Relaxed point defects in La4Sc4ClS10P (P1)

Each is one defect in a periodic cell, named by the atoms that it adds and removes. Nearby atoms may have rearranged, and its site needn't be the most stable one. Unless it was free, the lattice is the bulk crystal's, which may come from another functional.

One Sc vacancy (Cl4La16P4S40Sc15, net moment 1 μB), relaxed in r2SCAN:
79
Lattice="-0.083 0.0415 -13.2967 -7.0549 9.5933 19.8686 7.0891 9.7432 -19.9302" pbc="T T T"
Sc 6.971 9.836 -29.779
S 5.679 10.332 -27.744
S 4.836 9.182 -24.559
Sc 6.9 9.702 -23.262
La 4.163 12.22 -22.993
S 5.641 10.434 -21.19
S 3.786 7.307 -20.747
Sc 3.464 9.676 -20.064
Sc 3.466 4.989 -19.951
Cl 3.274 12.194 -19.135
S 4.932 9.259 -17.911
La 2.858 7.457 -16.878
La 4.192 12.131 -16.351
S 2.168 4.204 -15.369
P 2.179 10.295 -15.41
S 2.157 13.999 -15.414
S 3.883 7.272 -14.187
La 0.569 12.119 -13.618
La 0.534 2.543 -13.499
Sc 3.459 9.59 -13.394
Sc 3.534 4.973 -13.312
Cl 3.323 12.111 -12.478
S 1.328 5.435 -12.068
S 1.321 9.121 -12.099
S 1.349 15.056 -12.111
S -0.419 12.105 -10.87
S -0.273 2.449 -10.754
La 2.869 7.363 -10.147
Sc -0.059 14.481 -10.067
Sc -0.054 4.862 -9.961
Sc -0.008 9.707 -9.973
S 0.213 16.967 -9.47
S 0.153 7.249 -9.211
P 2.229 10.26 -8.81
S 2.199 4.234 -8.709
S 2.151 13.934 -8.711
S -1.4 13.904 -7.952
S -1.429 4.194 -7.895
S -1.345 10.202 -7.887
La 0.617 2.434 -6.884
La 0.595 12.004 -6.938
La -0.565 16.994 -6.56
La -0.754 7.476 -6.423
S 1.348 5.474 -5.442
S 1.39 9.196 -5.434
S 1.38 15.128 -5.43
S -2.203 15.16 -4.686
S -2.227 5.395 -4.574
S -2.165 9.214 -4.489
S -0.182 2.409 -4.078
S -0.212 12.116 -4.139
Sc 0.016 4.868 -3.356
Sc -0.055 14.509 -3.39
Sc 0.004 9.679 -3.293
La -2.92 11.943 -3.183
S 0.143 16.906 -2.55
S 0.276 7.231 -2.502
S -1.415 13.877 -1.294
S -1.404 4.312 -1.236
S -1.375 10.249 -1.161
S -3.311 7.251 -0.914
Sc -3.63 4.963 -0.069
Sc -3.614 9.575 -0.071
La -0.64 7.26 0.239
La -0.612 16.885 0.236
Cl -3.811 12.096 0.901
S -2.218 5.373 2.05
S -2.196 15.112 1.999
S -2.287 9.1 2.135
La -4.231 7.184 3.255
La -2.846 11.83 3.8
P -5.111 9.77 5.102
S -3.276 7.189 5.899
Sc -3.522 4.929 6.563
S -5.66 9.319 7.068
Cl -3.691 12.13 7.319
La -4.074 7.373 9.615
P -4.903 10.117 11.141
S -5.664 9.07 14.617
